Relaxed structures: Ni3Sn2 with Pt on 6 of 12 Ni sites and Bi on 3 of 8 Sn sites

The cell and atoms relaxed within their starting symmetry. The learned potential PET-MAD chose the sites of any additives.

The crystal (Bi3Ni6Pt6Sn5), relaxed in r2SCAN:
20
Lattice="5.4576 0.0226 0.0173 0.031 7.5439 0.1637 0.0273 0.1862 8.4908" pbc="T T T"
Bi 1.367 7.233 0.941
Sn 4.169 4.582 1.209
Ni 1.344 4.66 1.176
Ni 0.06 2.26 1.357
Pt 2.816 2.258 1.361
Sn 4.158 0.764 3.103
Ni 1.36 0.782 3.153
Pt 0.05 5.781 3.332
Pt 2.767 5.835 3.307
Sn 1.408 3.376 3.431
Sn 4.093 4.361 5.241
Pt 2.749 1.837 5.276
Pt 5.44 1.941 5.259
Sn 1.365 6.916 5.537
Ni 4.167 6.919 5.495
Pt 2.766 5.565 7.408
Ni 5.456 5.554 7.407
Bi 1.334 3.183 7.503
Ni 4.132 3.16 7.539
Bi 4.158 0.56 7.682
